Relaxed structures from a DFT study of CH2CNC adsorbed on Ru(0001)

They can include metastable forms and reference structures, such as a clean host or a free molecule. Learned potentials proposed many of the starting structures, and made any amorphous part.

A slab (C3H2NRu64), relaxed in rev-vdW-DF2 with the first 32 atoms held:
70
Lattice="10.8425 0 0 -5.4212 9.3898 0 0 0 22.5" pbc="T T F"
Ru 0 1.565 6
Ru 2.711 1.565 6
Ru 5.421 1.565 6
Ru 8.132 1.565 6
Ru -1.355 3.912 6
Ru 1.355 3.912 6
Ru 4.066 3.912 6
Ru 6.777 3.912 6
Ru -2.711 6.26 6
Ru 0 6.26 6
Ru 2.711 6.26 6
Ru 5.421 6.26 6
Ru -4.066 8.607 6
Ru -1.355 8.607 6
Ru 1.355 8.607 6
Ru 4.066 8.607 6
Ru 1.355 0.783 8.138
Ru 4.066 0.783 8.138
Ru 6.777 0.783 8.138
Ru 9.487 0.783 8.138
Ru 0 3.13 8.138
Ru 2.711 3.13 8.138
Ru 5.421 3.13 8.138
Ru 8.132 3.13 8.138
Ru -1.355 5.477 8.138
Ru 1.355 5.477 8.138
Ru 4.066 5.477 8.138
Ru 6.777 5.477 8.138
Ru -2.711 7.825 8.138
Ru 0 7.825 8.138
Ru 2.711 7.825 8.138
Ru 5.421 7.825 8.138
Ru -1.35 3.894 10.245
Ru -0.012 1.552 10.261
Ru 2.716 1.559 10.273
Ru 5.428 1.56 10.267
Ru 8.138 1.571 10.282
Ru 1.367 3.906 10.281
Ru 4.074 3.91 10.272
Ru 6.796 3.898 10.281
Ru -2.729 6.267 10.255
Ru 0.018 6.267 10.264
Ru 2.72 6.254 10.254
Ru 5.417 6.254 10.275
Ru -4.061 8.601 10.266
Ru -1.347 8.607 10.26
Ru 1.355 8.603 10.277
Ru 4.077 8.594 10.274
Ru 9.481 0.723 12.33
Ru 1.35 0.776 12.329
Ru 4.069 0.788 12.329
Ru 6.788 0.81 12.339
Ru 2.722 3.118 12.338
Ru 5.448 3.125 12.339
Ru -1.396 5.535 12.304
Ru 4.04 5.465 12.335
Ru 6.737 5.494 12.327
Ru -2.737 7.845 12.319
Ru 2.736 7.832 12.322
Ru 5.432 7.817 12.334
Ru 0.088 3.068 12.378
Ru 1.365 5.439 12.409
Ru 0.013 7.832 12.401
Ru 8.107 3.115 12.453
C -1.241 3.92 13.607
C 0.085 5.842 13.999
N -0.999 5.021 14.37
C 0.155 7.199 14.505
H 1.133 7.535 14.865
H -0.683 7.529 15.135

A slab (C3H2NRu64), relaxed in rev-vdW-DF2 with the first 32 atoms held:
70
Lattice="10.8425 0 0 -5.4212 9.3898 0 0 0 22.5" pbc="T T F"
Ru 0 1.565 6
Ru 2.711 1.565 6
Ru 5.421 1.565 6
Ru 8.132 1.565 6
Ru -1.355 3.912 6
Ru 1.355 3.912 6
Ru 4.066 3.912 6
Ru 6.777 3.912 6
Ru -2.711 6.26 6
Ru 0 6.26 6
Ru 2.711 6.26 6
Ru 5.421 6.26 6
Ru -4.066 8.607 6
Ru -1.355 8.607 6
Ru 1.355 8.607 6
Ru 4.066 8.607 6
Ru 1.355 0.783 8.138
Ru 4.066 0.783 8.138
Ru 6.777 0.783 8.138
Ru 9.487 0.783 8.138
Ru 0 3.13 8.138
Ru 2.711 3.13 8.138
Ru 5.421 3.13 8.138
Ru 8.132 3.13 8.138
Ru -1.355 5.477 8.138
Ru 1.355 5.477 8.138
Ru 4.066 5.477 8.138
Ru 6.777 5.477 8.138
Ru -2.711 7.825 8.138
Ru 0 7.825 8.138
Ru 2.711 7.825 8.138
Ru 5.421 7.825 8.138
Ru 0.022 1.544 10.239
Ru 2.71 1.55 10.243
Ru 2.744 6.274 10.247
Ru 5.424 1.568 10.274
Ru 8.144 1.563 10.266
Ru -1.343 3.909 10.287
Ru 1.363 3.898 10.252
Ru 4.058 3.909 10.276
Ru 6.78 3.923 10.268
Ru -2.694 6.258 10.259
Ru -0.016 6.27 10.264
Ru 5.431 6.258 10.275
Ru -4.058 8.597 10.278
Ru -1.347 8.604 10.277
Ru 1.361 8.606 10.268
Ru 4.07 8.61 10.268
Ru 1.363 0.78 12.324
Ru 4.056 0.815 12.327
Ru 6.78 0.785 12.329
Ru 9.493 0.793 12.333
Ru 5.44 3.112 12.331
Ru 8.094 3.121 12.334
Ru 6.821 5.484 12.332
Ru 1.384 5.568 12.298
Ru -2.695 7.827 12.333
Ru 5.428 7.847 12.332
Ru -0.008 7.881 12.338
Ru 2.722 7.867 12.322
Ru -0.063 3.08 12.394
Ru 2.717 3.143 12.408
Ru 4.074 5.483 12.397
Ru -1.339 5.438 12.463
C 0.147 4.576 13.693
C 2.487 4.428 14.027
N 1.228 4.962 14.385
C 3.679 5.054 14.538
H 4.495 4.39 14.843
H 3.546 5.931 15.186
